Relaxed structures from a DFT study of P on N's site in GaN (P63mc)

They can include metastable forms, forms that only their symmetry keeps from distorting, and reference structures, such as a clean host or a free molecule. Many lattices were held, and may come from another functional. Learned potentials proposed many of the starting structures, and made any amorphous part.

A supercell with the defect (36 Ga, 35 N and 1 P atoms), relaxed in r2SCAN:
72
Lattice="-7.9599 2.7574 5.1846 7.9599 -2.7574 5.1846 4.7759 8.2721 5.1846" pbc="T T T"
N 0.009 1.828 1.967
Ga -1.588 0.912 2.592
Ga 1.601 0.904 2.594
N 6.399 -1.816 4.541
N -1.628 0.978 4.547
N 1.646 0.97 4.546
N 0.019 3.648 4.547
N -3.194 3.691 4.546
N 3.164 3.691 4.54
N 4.789 0.931 4.552
Ga 4.765 4.58 5.12
Ga 3.157 7.366 5.119
Ga 4.831 -0.907 5.192
Ga 0.013 1.816 5.183
Ga 6.38 1.834 5.195
Ga -3.208 1.874 5.193
Ga 3.216 1.878 5.192
Ga -1.567 4.541 5.188
Ga 1.583 4.594 5.199
N 4.788 -0.914 7.14
N 0.007 1.836 7.133
N 3.194 1.845 7.139
N 6.374 1.829 7.144
N -3.186 1.85 7.141
N -4.775 4.59 7.142
N -1.582 4.58 7.139
N 4.773 4.552 7.056
N 7.937 4.6 7.149
N -0.008 7.354 7.134
N 3.143 7.376 7.056
N 6.405 7.371 7.056
N 1.595 4.598 7.152
Ga 4.774 6.434 7.507
Ga 1.602 0.945 7.789
Ga 4.779 0.922 7.781
Ga 7.963 0.911 7.783
Ga -1.591 0.95 7.791
Ga -3.182 3.684 7.786
Ga 0.009 3.671 7.786
Ga 3.193 3.682 7.778
Ga 6.35 3.671 7.778
Ga 9.516 3.668 7.797
Ga -4.803 6.421 7.791
Ga -1.573 6.412 7.79
Ga 1.593 6.443 7.772
Ga 7.957 6.443 7.775
Ga 0.029 9.182 7.793
N 1.583 0.921 9.724
N 3.147 3.618 9.731
N 6.396 3.604 9.732
N 0.006 3.674 9.737
N 9.526 3.665 9.732
N -1.602 6.417 9.726
N 1.513 6.442 9.729
P 4.778 6.434 9.713
N 8.045 6.437 9.73
N -3.191 9.192 9.702
N 0.01 9.183 9.731
Ga -1.585 10.115 10.304
Ga 0.016 1.841 10.384
Ga 3.161 1.805 10.379
Ga 1.593 4.602 10.368
Ga 7.947 4.597 10.371
Ga -0.054 7.356 10.383
Ga 4.774 4.365 10.454
Ga 2.984 7.463 10.456
Ga 6.574 7.459 10.455
N 1.586 4.597 12.319
N 4.774 4.547 12.382
N 3.136 7.376 12.387
N 6.409 7.373 12.384
Ga 4.774 6.434 12.917

A supercell with the defect (36 Ga, 35 N and 1 P atoms), relaxed in HSE06:
72
Lattice="-7.9599 2.7574 5.1846 7.9599 -2.7574 5.1846 4.7759 8.2721 5.1846" pbc="T T T"
N 0.009 1.828 1.967
Ga -1.588 0.912 2.592
Ga 1.601 0.904 2.594
N 6.398 -1.816 4.541
N -1.629 0.978 4.548
N 1.646 0.97 4.548
N 0.018 3.649 4.548
N -3.194 3.69 4.547
N 3.165 3.691 4.54
N 4.789 0.931 4.553
Ga 4.765 4.579 5.12
Ga 3.156 7.366 5.118
Ga 4.83 -0.908 5.192
Ga 0.013 1.816 5.183
Ga 6.38 1.834 5.194
Ga -3.208 1.874 5.192
Ga 3.216 1.878 5.192
Ga -1.567 4.542 5.187
Ga 1.584 4.594 5.197
N 4.787 -0.914 7.141
N -3.186 1.85 7.142
N 0.008 1.836 7.135
N 3.194 1.845 7.139
N 6.375 1.83 7.144
N -4.775 4.59 7.142
N -1.582 4.579 7.14
N 4.773 4.553 7.056
N 7.937 4.6 7.15
N -0.008 7.354 7.136
N 3.144 7.375 7.055
N 6.404 7.371 7.056
N 1.595 4.598 7.152
Ga 4.774 6.434 7.5
Ga 1.602 0.945 7.789
Ga 4.779 0.921 7.78
Ga 7.963 0.91 7.782
Ga -1.592 0.95 7.79
Ga -3.181 3.683 7.786
Ga 0.009 3.671 7.786
Ga 3.193 3.682 7.778
Ga 6.351 3.671 7.778
Ga 9.516 3.668 7.797
Ga -4.802 6.42 7.79
Ga -1.573 6.412 7.79
Ga 1.593 6.443 7.771
Ga 7.957 6.443 7.775
Ga 0.029 9.182 7.793
N 1.583 0.922 9.724
N 3.149 3.617 9.732
N 6.396 3.603 9.733
N 0.006 3.674 9.738
N 9.527 3.665 9.732
N -1.602 6.418 9.726
N 1.513 6.443 9.73
P 4.778 6.435 9.712
N 8.044 6.438 9.731
N -3.191 9.192 9.703
N 0.009 9.183 9.732
Ga -1.584 10.116 10.304
Ga 0.015 1.841 10.383
Ga 3.161 1.805 10.378
Ga 1.593 4.602 10.368
Ga 7.947 4.597 10.371
Ga -0.054 7.355 10.382
Ga 4.774 4.362 10.455
Ga 2.98 7.465 10.456
Ga 6.577 7.461 10.456
N 1.586 4.597 12.32
N 4.773 4.547 12.383
N 3.136 7.377 12.387
N 6.41 7.373 12.384
Ga 4.774 6.434 12.916

A supercell with the defect (36 Ga, 35 N and 1 P atoms), relaxed in PBEsol:
72
Lattice="-7.9599 2.7574 5.1846 7.9599 -2.7574 5.1846 4.7759 8.2721 5.1846" pbc="T T T"
N 0.009 1.828 1.967
Ga -1.587 0.912 2.593
Ga 1.601 0.904 2.595
N 6.4 -1.816 4.541
N -1.628 0.978 4.547
N 1.646 0.97 4.547
N 0.019 3.648 4.547
N -3.194 3.691 4.546
N 3.164 3.692 4.54
N 4.789 0.93 4.552
Ga 4.765 4.58 5.12
Ga 3.156 7.366 5.118
Ga 4.83 -0.908 5.193
Ga 0.013 1.815 5.184
Ga 6.38 1.834 5.195
Ga -3.209 1.874 5.193
Ga 3.216 1.879 5.193
Ga -1.567 4.541 5.188
Ga 1.583 4.594 5.199
N 4.788 -0.914 7.141
N -3.186 1.85 7.141
N 0.008 1.836 7.133
N 3.194 1.846 7.139
N 6.375 1.83 7.144
N -4.775 4.59 7.142
N -1.582 4.579 7.139
N 4.773 4.552 7.056
N 7.937 4.6 7.149
N -0.007 7.353 7.135
N 3.143 7.376 7.055
N 6.405 7.371 7.055
N 1.595 4.598 7.152
Ga 4.775 6.435 7.504
Ga 1.603 0.945 7.79
Ga 4.78 0.922 7.781
Ga 7.964 0.911 7.783
Ga -1.591 0.951 7.791
Ga -3.181 3.684 7.786
Ga 0.009 3.671 7.787
Ga 3.194 3.683 7.779
Ga 6.351 3.672 7.779
Ga 9.515 3.668 7.798
Ga -4.802 6.421 7.791
Ga -1.573 6.412 7.79
Ga 1.594 6.443 7.772
Ga 7.957 6.443 7.776
Ga 0.03 9.181 7.793
N 1.583 0.922 9.724
N 3.147 3.618 9.731
N 6.396 3.603 9.732
N 0.006 3.674 9.737
N 9.526 3.665 9.732
N -1.603 6.417 9.726
N 1.512 6.442 9.729
P 4.778 6.435 9.713
N 8.046 6.437 9.729
N -3.191 9.192 9.7
N 0.01 9.183 9.731
Ga -1.585 10.115 10.303
Ga 0.016 1.841 10.385
Ga 3.161 1.805 10.379
Ga 1.593 4.602 10.368
Ga 7.946 4.597 10.372
Ga -0.055 7.355 10.383
Ga 4.774 4.363 10.455
Ga 2.98 7.465 10.456
Ga 6.577 7.46 10.456
N 1.586 4.597 12.319
N 4.774 4.547 12.382
N 3.136 7.377 12.387
N 6.41 7.373 12.384
Ga 4.774 6.434 12.913

A supercell with the defect (36 Ga, 35 N and 1 P atoms), relaxed in RPBE:
72
Lattice="-7.9599 2.7574 5.1846 7.9599 -2.7574 5.1846 4.7759 8.2721 5.1846" pbc="T T T"
N 0.009 1.828 1.968
Ga -1.587 0.91 2.594
Ga 1.6 0.902 2.596
N 6.4 -1.816 4.541
N -1.628 0.978 4.547
N 1.646 0.969 4.546
N 0.02 3.647 4.547
N -3.194 3.692 4.546
N 3.162 3.693 4.54
N 4.789 0.93 4.552
Ga 4.764 4.582 5.118
Ga 3.156 7.365 5.115
Ga 4.831 -0.907 5.194
Ga 0.013 1.813 5.183
Ga 6.381 1.833 5.196
Ga -3.209 1.874 5.194
Ga 3.217 1.879 5.193
Ga -1.566 4.539 5.188
Ga 1.582 4.594 5.201
N 4.788 -0.914 7.141
N -3.187 1.85 7.142
N 0.008 1.835 7.132
N 3.194 1.846 7.139
N 6.375 1.83 7.145
N -4.776 4.59 7.143
N -1.582 4.579 7.139
N 4.773 4.552 7.056
N -0.007 7.353 7.134
N 3.143 7.376 7.054
N 6.405 7.371 7.055
N 1.595 4.598 7.153
N 7.937 4.601 7.15
Ga 4.774 6.435 7.506
Ga 1.603 0.946 7.789
Ga 4.78 0.922 7.781
Ga 7.964 0.911 7.783
Ga -1.591 0.952 7.79
Ga -3.181 3.684 7.787
Ga 0.009 3.67 7.787
Ga 3.194 3.684 7.779
Ga 6.349 3.673 7.779
Ga 9.514 3.667 7.798
Ga -4.804 6.421 7.79
Ga -1.572 6.412 7.789
Ga 1.595 6.443 7.772
Ga 7.956 6.443 7.776
Ga 0.031 9.18 7.793
N 1.582 0.922 9.724
N 3.147 3.619 9.731
N 6.397 3.603 9.731
N 0.007 3.674 9.738
N 9.524 3.664 9.733
N -1.603 6.417 9.726
N 1.512 6.442 9.728
P 4.778 6.435 9.713
N 8.046 6.436 9.729
N -3.192 9.192 9.698
N 0.011 9.182 9.731
Ga -1.586 10.114 10.301
Ga 0.016 1.842 10.386
Ga 3.161 1.805 10.38
Ga 1.594 4.604 10.367
Ga 7.945 4.598 10.371
Ga -0.055 7.355 10.384
Ga 4.774 4.364 10.455
Ga 2.981 7.464 10.456
Ga 6.576 7.459 10.456
N 1.586 4.598 12.317
N 4.774 4.547 12.383
N 3.136 7.376 12.388
N 6.409 7.373 12.385
Ga 4.774 6.434 12.909
